Relaxed structures from a DFT study of interstitial H in amorphous InGaZnO4 (cooled at 3 K/ps)

They can include metastable forms and reference structures, such as a clean host or a free molecule. Learned potentials proposed many of the starting structures, and made any amorphous part.

A periodic cell (Ga24HIn24O96Zn24, charge +1), relaxed in r2SCAN:
169
Lattice="12.8984 0 0 0 12.8984 0 0 0 12.8984" pbc="T T T"
O 9.678 11.979 0.167
O 11.559 1.293 0.33
O 1.533 2.97 0.272
Ga 7.866 12.239 0.337
O 4.655 2.217 0.419
O 7.553 4.41 0.379
Zn 8.039 6.44 0.376
O 12.692 7.121 0.391
O 5.871 12.241 0.539
O 11.591 4.019 0.554
Ga 10.938 7.658 0.847
Zn 5.61 5.333 0.872
O 9.757 6.323 1.049
O 7.793 1.101 1.084
O 4.766 9.597 1.143
O 6.449 7.053 1.378
O 7.629 10.616 1.396
Ga 0.919 12.102 1.389
Zn 10.684 0.016 1.576
In 12.831 2.413 1.564
O 12.083 11.514 1.644
In 8.305 2.973 1.723
In 3.141 3.064 1.707
O 2.641 7.647 1.706
In 5.755 1.035 1.849
O 1.036 5.138 1.883
O 4.267 4.784 2.049
Zn 10.823 4.964 2.123
Ga 5.9 10.63 2.09
O 10.655 8.859 2.226
Zn 3.106 9.492 2.185
O 2.326 11.273 2.196
O 0.903 0.772 2.408
In 0.669 7.224 2.413
Zn 8.947 9.784 2.405
H 5.785 3.741 2.701
O 6.454 3.03 2.825
O 3.993 1.493 2.948
Zn 3.475 6.323 2.959
O 9.467 3.897 3.082
O 11.668 6.48 3.08
O 5.309 12.075 3.105
O 10.297 1.109 3.176
Zn 3.341 12.541 3.157
O 12.18 3.481 3.256
O 0.489 9.113 3.262
In 11.721 10.376 3.326
In 6.701 7.514 3.406
O 2.041 3.198 3.573
Ga 0.81 4.547 3.686
O 6.149 9.525 3.701
O 8.681 8.304 3.819
O 9.725 11.126 3.768
O 7.169 0.861 3.971
Ga 10.449 7.543 3.96
O 1.754 6.213 4.066
Zn 8.944 0.047 4.178
O 3.234 9.393 4.172
Zn 0.724 0.295 4.256
Ga 11.079 2.384 4.261
O 7.114 5.674 4.328
O 4.788 6.896 4.255
Ga 6.37 2.421 4.732
Ga 6.063 12.419 4.825
In 3.356 2.247 4.898
O 4.94 3.666 4.916
In 8.779 4.689 4.948
O 12.78 11.45 4.886
O 2.553 0.164 4.993
Ga 4.824 9.592 4.999
In 1.404 9.735 4.995
Ga 5.439 5.419 5.133
O 11.041 8.969 5.131
O 12.397 1.415 5.324
O 10.114 6.282 5.365
In 8.986 9.889 5.397
O 7.56 11.514 5.517
O 5.281 1.126 5.728
O 10.412 3.418 5.672
O 0.253 4.789 5.697
O 4.787 11.346 5.684
O 7.575 3.174 5.895
Ga 1.395 6.314 5.865
O 9.573 0.579 6.086
O 0.692 8.009 6.206
In 11.454 12.49 6.213
Zn 0.539 2.78 6.392
Zn 11.332 5.05 6.386
Ga 3.277 12.091 6.416
O 5.169 8.824 6.615
O 2.424 2.8 6.657
O 8.037 8.606 6.735
Zn 9.225 2.323 6.791
O 2.898 6.003 6.797
Ga 11.929 8.688 6.757
O 2.155 10.652 6.751
O 5.573 5.604 6.963
Zn 9.056 7.052 6.953
O 10.117 10.93 7.034
In 8.249 12.249 7.34
O 8.615 5.28 7.419
Ga 5.228 1.221 7.639
In 4.346 7.215 7.65
In 6.83 4.137 7.791
O 10.77 7.713 7.753
Ga 6.62 9.138 7.76
O 3.747 0.142 7.912
In 3.346 4.18 7.923
O 12.504 2.584 8.095
O 5.086 2.992 8.12
O 12.625 9.749 8.136
O 12.206 12.524 8.129
O 6.863 0.69 8.231
Ga 1.558 9.906 8.322
O 8.607 2.831 8.507
O 11.374 5.063 8.465
O 7.119 10.729 8.492
O 1.472 4.81 8.781
O 2.674 8.394 8.798
O 5.795 8.041 9.007
In 11.016 11.007 9.049
Ga 12.563 1.079 9.141
Ga 12.792 4.04 9.153
Ga 11.329 6.819 9.227
O 9.167 12.495 9.287
In 9.295 4.668 9.379
O 3.967 5.796 9.407
Zn 2.846 12.871 9.637
In 1.918 6.602 9.714
O 2.286 10.921 9.731
In 8.063 1.359 9.928
O 7.197 4.958 9.89
O 1.266 0.991 10.042
Ga 8.035 11.124 10.024
O 12.862 7.242 10.061
O 9.872 6.498 10.271
O 9.407 9.963 10.35
O 11.334 1.21 10.503
In 5.935 6.621 10.505
In 3.666 9.352 10.505
O 3.361 2.968 10.721
O 4.321 0.242 10.934
O 12.015 11.092 10.934
O 6.481 2.267 11.029
O 12.746 3.781 10.979
Zn 9.148 8.123 11.047
O 9.06 3.236 11.102
Zn 3.662 4.776 11.2
O 5.376 10.23 11.151
Zn 1.605 2.344 11.334
O 7.349 12.277 11.3
Zn 1.099 10.841 11.361
Ga 4.695 1.97 11.503
Ga 7.12 3.927 11.515
O 4.391 7.699 11.642
O 2.115 5.882 11.743
Zn 12.784 8.303 11.688
O 1.758 8.994 11.699
Ga 5.463 11.936 11.67
Zn 12.226 0.039 11.804
In 10.969 2.804 11.828
O 7.402 7.622 11.783
O 5.46 5.002 11.868
Zn 10.501 10.565 12.131
O 10.817 8.656 12.178
O 1.075 12.369 12.494
Zn 2.77 7.507 12.733
In 0.465 5.025 12.775
Zn 5.818 8.536 12.829

A periodic cell (Ga24HIn24O96Zn24, charge +1), relaxed in HSE06:
169
Lattice="12.8984 0 0 0 12.8984 0 0 0 12.8984" pbc="T T T"
O 9.675 11.964 0.19
O 11.531 1.317 0.342
O 1.534 2.968 0.294
Ga 7.864 12.224 0.346
O 4.672 2.195 0.432
O 7.553 4.406 0.351
Zn 8.034 6.444 0.37
O 12.691 7.12 0.395
O 11.61 4.023 0.539
O 5.863 12.23 0.553
Ga 10.943 7.673 0.85
Zn 5.61 5.327 0.861
O 9.761 6.342 1.013
O 7.787 1.087 1.103
O 4.771 9.591 1.166
O 6.452 7.042 1.385
O 7.624 10.617 1.412
Ga 0.914 12.111 1.408
Zn 10.688 0.018 1.589
In 12.826 2.413 1.557
In 3.152 3.042 1.699
In 8.269 2.973 1.689
O 2.618 7.65 1.706
O 12.087 11.521 1.684
In 5.754 1.015 1.853
O 1.017 5.158 1.887
O 4.253 4.768 2.017
Zn 10.815 4.979 2.085
Ga 5.903 10.626 2.104
O 10.655 8.873 2.224
Zn 3.103 9.49 2.194
O 2.321 11.278 2.203
O 0.881 0.78 2.42
In 0.656 7.228 2.421
Zn 8.949 9.797 2.425
H 5.766 3.708 2.692
O 6.449 3.017 2.814
O 3.995 1.481 2.941
Zn 3.459 6.305 2.936
O 9.436 3.918 3.009
O 11.646 6.498 3.06
O 5.323 12.072 3.12
O 10.322 1.096 3.213
Zn 3.353 12.525 3.173
O 12.19 3.465 3.256
O 0.48 9.107 3.286
In 11.72 10.37 3.341
In 6.693 7.515 3.403
O 2.059 3.206 3.557
Ga 0.816 4.539 3.675
O 6.139 9.514 3.711
O 8.673 8.309 3.817
O 9.731 11.12 3.792
O 7.178 0.859 3.993
Ga 10.434 7.548 3.958
O 1.746 6.205 4.066
Zn 8.957 0.053 4.205
O 4.786 6.869 4.225
O 3.234 9.414 4.188
Zn 0.725 0.282 4.268
Ga 11.127 2.357 4.279
O 7.125 5.704 4.358
Ga 6.375 2.415 4.729
Ga 6.073 12.422 4.839
In 3.364 2.248 4.875
O 4.948 3.658 4.879
In 8.788 4.673 4.874
O 12.768 11.443 4.905
O 2.56 0.168 5
Ga 4.825 9.603 5.011
In 1.406 9.739 5
Ga 5.443 5.407 5.109
O 11.026 8.963 5.139
O 10.095 6.259 5.338
O 12.419 1.408 5.353
In 8.993 9.895 5.405
O 7.565 11.514 5.536
O 10.403 3.415 5.636
O 5.283 1.131 5.726
O 0.249 4.798 5.698
O 4.79 11.353 5.694
O 7.576 3.204 5.868
Ga 1.382 6.327 5.854
O 9.582 0.575 6.117
O 0.689 8.026 6.188
In 11.458 12.49 6.234
Zn 0.57 2.792 6.412
Zn 11.318 5.041 6.378
Ga 3.28 12.095 6.422
O 2.46 2.843 6.622
O 5.181 8.823 6.618
O 8.06 8.616 6.734
Zn 9.211 2.339 6.77
Ga 11.933 8.689 6.753
O 2.155 10.658 6.754
O 5.493 5.558 6.947
O 2.843 6.071 6.858
Zn 9.065 7.046 6.927
O 10.119 10.939 7.053
O 8.6 5.295 7.442
In 8.251 12.245 7.352
Ga 5.226 1.234 7.632
In 4.357 7.228 7.657
O 10.807 7.661 7.718
In 6.831 4.162 7.774
Ga 6.642 9.133 7.756
O 3.747 0.157 7.907
In 3.382 4.219 7.877
O 12.54 2.571 8.106
O 5.099 3.004 8.109
O 12.624 9.749 8.132
O 12.193 12.528 8.144
O 6.857 0.686 8.217
Ga 1.559 9.909 8.323
O 8.588 2.85 8.489
O 11.382 5.034 8.474
O 7.136 10.718 8.501
O 1.507 4.765 8.804
O 2.673 8.403 8.826
O 5.859 7.981 8.967
In 11.024 11.006 9.049
Ga 12.582 1.073 9.156
Ga 12.81 4.027 9.16
Ga 11.342 6.794 9.21
O 9.143 12.526 9.301
In 9.282 4.68 9.376
O 3.971 5.806 9.398
Zn 2.866 12.87 9.645
In 1.924 6.58 9.678
O 2.261 10.926 9.736
In 8.049 1.387 9.887
O 7.19 4.963 9.885
O 12.876 7.23 10.033
Ga 8.048 11.134 10.026
O 1.281 0.987 10.051
O 9.879 6.506 10.243
O 9.422 9.975 10.331
O 11.357 1.231 10.511
In 5.937 6.632 10.512
In 3.595 9.356 10.556
O 3.385 2.958 10.768
O 4.341 0.234 10.946
O 11.998 11.114 10.929
O 6.503 2.261 11.035
O 12.762 3.78 10.984
Zn 9.156 8.123 11.037
O 9.085 3.258 11.077
Zn 3.666 4.782 11.176
O 5.307 10.219 11.163
Zn 1.617 2.356 11.335
O 7.337 12.216 11.331
Zn 1.07 10.87 11.36
Ga 4.716 1.954 11.52
Ga 7.116 3.937 11.493
O 4.375 7.694 11.64
O 2.1 5.883 11.723
Zn 12.781 8.268 11.675
O 1.732 9.021 11.726
Ga 5.458 11.911 11.689
Zn 12.2 0.052 11.828
In 10.979 2.821 11.818
O 7.401 7.628 11.776
O 5.464 5.011 11.854
Zn 10.494 10.565 12.12
O 10.819 8.657 12.175
O 1.047 12.378 12.518
Zn 2.742 7.495 12.73
In 0.478 5.023 12.784
Zn 5.795 8.531 12.828

A periodic cell (Ga24HIn24O96Zn24, charge +1), relaxed in r2SCAN:
169
Lattice="12.8984 0 0 0 12.8984 0 0 0 12.8984" pbc="T T T"
O 9.691 11.948 0.13
O 1.444 2.941 0.247
Zn 3.451 6.59 0.291
Ga 7.858 12.176 0.306
O 11.352 1.411 0.379
O 4.678 2.126 0.388
O 7.69 4.28 0.363
Zn 7.921 6.335 0.424
O 12.63 7.085 0.373
O 11.605 4.097 0.606
O 5.854 12.198 0.556
Ga 10.874 7.666 0.775
O 7.869 1.011 1.061
O 9.673 6.383 1.101
O 4.821 9.502 1.197
Zn 5.756 4.776 1.277
Ga 0.895 12.252 1.326
O 3.795 4.984 1.417
O 7.63 10.552 1.356
O 6.362 6.714 1.509
Zn 10.575 0.04 1.596
In 12.754 2.45 1.559
In 3.152 2.989 1.613
O 12.084 11.628 1.617
O 2.585 7.71 1.673
In 5.824 1.064 1.84
In 8.366 2.864 1.823
O 1.098 5.207 1.837
H 2.09 5.22 1.799
Zn 2.988 9.602 1.844
O 2.344 11.376 2.016
Zn 10.758 5.034 2.126
Ga 5.916 10.618 2.104
O 10.73 8.887 2.173
In 0.591 7.351 2.337
Zn 8.999 9.776 2.335
O 0.899 0.863 2.418
O 6.436 3.129 2.609
O 3.986 1.501 2.909
O 11.708 6.489 3.098
O 5.301 12.076 3.079
Zn 3.355 12.551 3.114
O 10.221 1.21 3.154
O 9.515 3.91 3.156
O 0.523 9.229 3.213
O 12.223 3.559 3.268
In 11.73 10.451 3.288
Zn 3.335 7.235 3.399
In 6.752 7.511 3.369
O 2.095 3.317 3.501
O 6.182 9.518 3.722
O 9.723 11.175 3.689
Ga 0.825 4.596 3.776
O 8.727 8.328 3.759
O 7.136 0.917 3.878
Ga 10.486 7.577 3.957
O 1.657 6.349 4.076
O 3.232 9.259 4.122
Zn 8.899 0.08 4.159
Ga 11.024 2.504 4.227
Zn 0.701 0.348 4.254
O 4.866 7.007 4.385
Ga 6.347 2.571 4.487
O 7.123 5.762 4.451
In 3.351 2.269 4.833
O 4.883 3.74 4.778
Ga 6.032 12.485 4.783
O 2.538 0.149 4.943
O 12.773 11.497 4.878
In 8.777 4.754 5.01
Ga 4.835 9.557 5.003
In 1.408 9.775 4.987
Ga 5.427 5.44 5.139
O 11.04 9.034 5.102
O 12.357 1.475 5.287
In 8.959 9.929 5.32
O 10.146 6.347 5.376
O 7.555 11.584 5.442
O 5.261 1.193 5.626
O 4.762 11.343 5.598
O 10.405 3.466 5.704
O 0.271 4.832 5.7
O 7.503 3.207 5.805
Ga 1.324 6.411 5.9
O 9.538 0.592 6.048
O 0.637 8.107 6.201
In 11.433 12.556 6.194
Zn 0.525 2.773 6.411
Zn 11.341 5.095 6.378
Ga 3.278 12.085 6.373
O 2.416 2.864 6.574
Zn 9.13 2.331 6.695
O 8.014 8.644 6.652
O 5.108 8.879 6.688
Ga 11.881 8.794 6.769
O 2.182 10.63 6.753
O 2.788 6.151 6.892
O 5.371 5.513 6.981
Zn 9.082 7.128 6.964
O 10.106 10.951 6.992
In 8.232 12.24 7.305
O 8.544 5.355 7.365
Ga 5.249 1.261 7.529
O 3.785 0.161 7.826
In 3.367 4.239 7.837
In 6.789 4.164 7.776
In 4.334 7.255 7.756
O 10.757 7.819 7.807
Ga 6.632 9.106 7.764
O 6.879 0.722 8.144
O 12.489 2.611 8.099
O 5.062 2.986 8.115
O 12.127 12.596 8.121
O 12.635 9.816 8.151
O 8.582 2.898 8.411
O 11.384 5.161 8.385
Ga 1.586 9.895 8.355
O 7.111 10.721 8.468
O 1.5 4.733 8.831
O 5.978 7.868 8.966
O 2.652 8.387 8.974
In 11.002 11.037 9.019
Ga 12.751 4.084 9.133
Ga 12.562 1.112 9.167
In 9.276 4.723 9.315
Ga 11.362 6.875 9.255
O 9.139 12.521 9.28
O 3.982 5.739 9.453
Zn 2.918 12.848 9.534
O 2.253 10.958 9.735
In 8.1 1.426 9.83
In 1.948 6.511 9.782
O 1.302 0.922 9.947
O 7.18 4.937 9.872
Ga 8.046 11.114 9.986
O 0.008 7.273 10.108
O 9.861 6.522 10.235
O 9.412 9.942 10.284
O 11.334 1.361 10.51
In 5.884 6.542 10.576
O 3.319 2.76 10.829
O 4.326 0.127 10.929
O 12.383 4.13 10.915
In 3.339 9.294 10.888
O 11.912 11.255 10.935
O 6.524 2.193 11.002
O 9.027 3.248 10.993
Zn 9.081 8.104 11.025
Zn 3.7 4.562 11.219
O 5.189 10.095 11.253
Zn 0.988 11.203 11.261
O 7.295 12.093 11.325
Ga 4.762 1.849 11.474
Ga 7.123 3.885 11.513
Zn 1.724 1.8 11.588
Zn 12.863 8.363 11.744
Ga 5.43 11.81 11.704
In 10.881 2.945 11.84
O 2.169 5.762 11.776
O 4.335 7.58 11.754
O 7.365 7.619 11.849
Zn 11.887 0.104 11.889
O 5.496 4.884 11.935
O 1.531 9.441 11.951
O 10.8 8.638 12.111
Zn 10.452 10.515 12.083
O 0.971 12.769 12.456
In 0.408 5.034 12.628
Zn 5.81 8.622 12.701

A periodic cell (Ga24HIn24O96Zn24, charge +1), relaxed in HSE06:
169
Lattice="12.8984 0 0 0 12.8984 0 0 0 12.8984" pbc="T T T"
O 9.688 11.947 0.158
O 1.451 2.93 0.265
O 7.646 4.303 0.336
Zn 3.391 6.62 0.273
Ga 7.858 12.182 0.327
O 11.354 1.426 0.38
O 4.69 2.131 0.394
Zn 7.92 6.369 0.407
O 12.63 7.092 0.383
O 11.618 4.092 0.593
O 5.851 12.212 0.569
Ga 10.879 7.686 0.788
O 9.679 6.394 1.049
O 7.866 1.021 1.082
Zn 5.715 4.847 1.179
O 4.82 9.519 1.197
Ga 0.888 12.253 1.348
O 3.768 4.985 1.369
O 7.625 10.572 1.385
O 6.38 6.734 1.515
Zn 10.595 0.051 1.602
In 12.755 2.451 1.554
In 3.162 2.993 1.607
O 12.088 11.618 1.642
O 2.564 7.72 1.686
In 5.819 1.062 1.85
In 8.3 2.905 1.779
O 1.092 5.212 1.834
H 2.079 5.215 1.788
Zn 2.993 9.609 1.84
O 2.329 11.373 2.045
Zn 10.741 5.042 2.087
Ga 5.915 10.619 2.116
O 10.714 8.898 2.184
In 0.577 7.349 2.348
O 0.868 0.861 2.433
Zn 8.986 9.795 2.376
O 6.418 3.09 2.629
O 3.975 1.499 2.896
O 9.482 3.919 3.078
O 11.677 6.506 3.067
O 5.31 12.079 3.09
Zn 3.364 12.547 3.126
O 10.298 1.16 3.213
O 0.497 9.21 3.247
O 12.236 3.537 3.273
In 11.722 10.447 3.302
Zn 3.312 7.244 3.421
In 6.747 7.507 3.379
O 2.12 3.335 3.493
O 6.159 9.503 3.72
O 9.727 11.158 3.735
Ga 0.829 4.585 3.774
O 8.716 8.33 3.777
O 7.157 0.893 3.912
Ga 10.472 7.579 3.962
O 1.634 6.343 4.075
O 3.221 9.245 4.15
Zn 8.924 0.084 4.182
Zn 0.704 0.325 4.267
Ga 11.096 2.45 4.258
O 4.869 6.975 4.356
Ga 6.357 2.547 4.494
O 7.139 5.779 4.473
In 3.365 2.278 4.816
O 4.903 3.727 4.791
Ga 6.048 12.473 4.796
O 2.545 0.16 4.948
In 8.789 4.727 4.931
O 12.757 11.485 4.895
Ga 4.829 9.563 5.009
In 1.4 9.764 4.996
Ga 5.44 5.428 5.129
O 11.028 9.017 5.123
O 12.393 1.459 5.334
O 10.132 6.316 5.351
In 8.969 9.926 5.353
O 7.55 11.559 5.482
O 5.264 1.187 5.621
O 4.755 11.344 5.596
O 10.4 3.452 5.662
O 0.268 4.83 5.699
O 7.517 3.222 5.786
Ga 1.32 6.402 5.899
O 9.548 0.582 6.084
O 0.642 8.099 6.203
In 11.434 12.544 6.216
Zn 0.565 2.773 6.44
Zn 11.324 5.073 6.376
Ga 3.278 12.092 6.372
O 2.453 2.884 6.556
Zn 9.127 2.341 6.681
O 8.029 8.646 6.677
O 5.118 8.872 6.684
O 2.174 10.638 6.746
Ga 11.888 8.776 6.774
O 2.799 6.16 6.872
Zn 9.081 7.107 6.938
O 5.373 5.519 6.971
O 10.105 10.957 7.021
In 8.229 12.238 7.322
O 8.553 5.346 7.38
Ga 5.247 1.276 7.518
In 4.337 7.255 7.741
O 3.788 0.172 7.819
In 6.8 4.181 7.752
In 3.385 4.26 7.813
O 10.778 7.772 7.784
Ga 6.634 9.108 7.768
O 6.871 0.724 8.132
O 12.537 2.602 8.123
O 5.078 3.005 8.092
O 12.633 9.812 8.146
O 12.116 12.597 8.137
Ga 1.583 9.898 8.347
O 8.575 2.907 8.404
O 11.382 5.131 8.393
O 7.12 10.714 8.485
O 1.504 4.747 8.805
O 5.96 7.869 8.958
O 2.641 8.384 8.966
In 11.009 11.034 9.024
Ga 12.766 4.085 9.142
Ga 12.586 1.102 9.18
Ga 11.363 6.848 9.244
In 9.264 4.73 9.315
O 9.11 12.549 9.297
O 3.97 5.747 9.434
Zn 2.943 12.837 9.537
O 2.253 10.952 9.725
In 8.081 1.449 9.797
In 1.942 6.511 9.763
O 7.173 4.948 9.861
O 1.316 0.893 9.967
Ga 8.053 11.124 9.996
O 0.005 7.257 10.095
O 9.861 6.524 10.22
O 9.427 9.959 10.276
O 11.369 1.375 10.521
In 5.877 6.555 10.563
O 3.332 2.754 10.848
O 4.345 0.131 10.939
O 12.405 4.13 10.921
In 3.32 9.291 10.867
O 11.91 11.269 10.93
O 6.535 2.199 10.998
O 9.044 3.27 10.985
Zn 9.096 8.109 11.021
Zn 3.684 4.569 11.197
O 5.142 10.105 11.261
Zn 0.986 11.204 11.258
O 7.292 12.043 11.361
Ga 4.775 1.849 11.487
Ga 7.117 3.899 11.483
Zn 1.744 1.79 11.6
O 4.318 7.584 11.736
Zn 12.856 8.344 11.736
Ga 5.429 11.806 11.725
In 10.894 2.95 11.828
O 2.147 5.766 11.755
O 7.353 7.634 11.824
Zn 11.904 0.116 11.897
O 5.486 4.9 11.898
O 1.523 9.432 11.919
O 10.797 8.651 12.123
Zn 10.457 10.532 12.08
O 0.971 12.752 12.478
In 0.406 5.038 12.634
Zn 5.783 8.642 12.675

A periodic cell (Ga24HIn24O96Zn24, charge -1), relaxed in r2SCAN:
169
Lattice="12.8984 0 0 0 12.8984 0 0 0 12.8984" pbc="T T T"
O 1.479 2.955 0.249
Zn 3.413 6.573 0.25
O 12.723 7.108 0.331
O 9.734 11.943 0.267
Ga 7.905 12.156 0.339
O 11.381 1.393 0.41
O 4.692 2.21 0.415
O 7.701 4.248 0.375
Zn 7.947 6.362 0.397
O 11.566 4.058 0.61
O 5.832 12.214 0.592
O 9.745 6.369 0.818
Ga 10.972 7.67 0.791
O 7.841 1.014 1.05
Zn 5.847 4.734 1.233
O 4.847 9.469 1.25
Ga 0.966 12.248 1.284
O 7.606 10.562 1.373
O 12.148 11.539 1.45
O 6.398 6.712 1.478
In 12.766 2.491 1.562
O 3.928 5.027 1.56
Zn 10.634 0.05 1.681
In 3.124 3.059 1.655
O 2.661 7.622 1.703
In 5.809 1.074 1.849
O 10.772 9.23 1.798
In 8.408 2.817 1.855
O 0.91 5.147 1.904
Zn 10.692 5.075 2.019
O 2.39 11.337 1.969
Zn 3.053 9.494 2.078
Ga 5.912 10.625 2.127
O 0.956 0.884 2.348
In 0.676 7.261 2.331
Zn 9.013 9.796 2.303
O 6.469 3.097 2.643
O 11.523 6.706 2.825
O 3.973 1.474 2.908
Zn 3.435 6.32 3.017
O 9.416 4.087 3.068
O 5.318 12.068 3.135
Zn 3.36 12.493 3.118
O 10.187 1.259 3.184
O 0.565 9.161 3.236
In 11.798 10.409 3.346
O 12.208 3.438 3.35
In 6.685 7.498 3.357
O 2.126 3.28 3.548
O 8.723 8.26 3.593
Ga 0.821 4.548 3.702
O 9.756 11.159 3.683
O 6.229 9.517 3.763
O 7.186 0.907 3.924
H 12.353 12.204 3.93
Ga 10.383 7.459 4.018
O 1.692 6.259 4.09
O 3.296 9.557 4.116
Zn 8.944 0.04 4.217
Zn 0.717 0.361 4.187
O 4.748 6.895 4.25
Ga 11.14 2.341 4.367
Ga 6.357 2.559 4.504
O 7.127 5.827 4.547
O 4.895 3.738 4.79
Ga 6.084 12.489 4.817
In 3.38 2.222 4.852
O 2.509 0.07 4.961
In 8.762 4.7 4.984
O 10.902 8.924 5
Ga 4.872 9.615 5.025
In 1.499 9.59 5.073
Ga 5.419 5.454 5.161
In 8.962 9.89 5.278
O 12.455 1.388 5.425
O 10.168 6.217 5.366
O 7.623 11.584 5.452
O 5.27 1.202 5.624
O 10.389 3.392 5.697
O 0.28 4.766 5.703
O 12.619 10.646 5.676
O 4.875 11.37 5.724
O 7.517 3.183 5.826
Ga 1.33 6.35 5.907
O 9.657 0.529 6.088
O 0.624 8.022 6.23
In 11.534 12.384 6.279
Zn 11.361 4.999 6.395
Ga 3.306 12.032 6.409
Zn 0.588 2.784 6.487
O 2.479 2.829 6.606
O 8.023 8.597 6.603
O 5.162 8.807 6.644
Zn 9.135 2.257 6.713
Ga 11.937 9.082 6.679
O 2.336 10.522 6.848
O 2.791 6.127 6.931
O 5.368 5.503 7.003
Zn 9.177 7.136 6.975
O 10.121 10.852 7.045
In 8.318 12.163 7.345
O 8.569 5.374 7.379
Ga 5.29 1.248 7.532
O 10.876 7.869 7.645
O 3.806 0.178 7.832
In 3.417 4.226 7.849
In 6.83 4.181 7.784
In 4.329 7.26 7.778
Ga 6.673 9.082 7.751
O 6.947 0.721 8.085
O 12.49 2.605 8.141
O 5.122 2.974 8.13
O 12.099 12.521 8.251
O 8.624 2.911 8.413
O 11.422 5.157 8.38
O 12.69 9.711 8.39
Ga 1.623 9.89 8.438
O 7.098 10.708 8.479
O 1.542 4.678 8.855
O 5.994 7.858 8.956
O 2.707 8.363 9.025
Ga 11.413 6.952 9.124
Ga 12.571 1.093 9.197
Ga 12.771 4.086 9.182
In 11.05 10.917 9.206
In 9.322 4.76 9.321
O 9.134 12.513 9.337
O 4.018 5.716 9.463
Zn 2.959 12.864 9.558
In 8.131 1.425 9.809
In 1.972 6.478 9.787
O 2.332 10.976 9.786
O 1.341 0.958 9.919
O 7.215 4.941 9.882
Ga 8.084 11.054 10.011
O 9.899 6.609 10.109
O 0.034 7.187 10.083
O 9.406 9.828 10.068
O 11.345 1.351 10.541
In 5.936 6.556 10.587
O 3.363 2.726 10.823
O 4.389 0.124 10.946
In 3.371 9.277 10.938
O 6.565 2.176 11.01
O 9.058 3.269 10.987
O 12.434 4.114 10.966
Zn 9.199 8.156 11.072
O 11.95 11.219 11.128
Zn 3.742 4.534 11.176
O 5.214 10.072 11.3
Zn 1.032 11.204 11.281
O 7.333 11.998 11.384
Ga 4.8 1.844 11.514
Ga 7.166 3.875 11.513
Zn 1.755 1.781 11.604
Zn 12.857 8.349 11.663
Ga 5.46 11.785 11.742
In 10.903 2.938 11.849
O 2.214 5.706 11.779
O 4.381 7.555 11.764
O 7.406 7.647 11.827
Zn 11.883 0.091 11.927
O 5.523 4.869 11.931
O 1.537 9.408 11.907
O 10.887 8.675 12.082
O 1.062 12.812 12.426
In 0.444 5.039 12.727
Zn 5.84 8.589 12.757
Zn 10.984 10.49 12.854
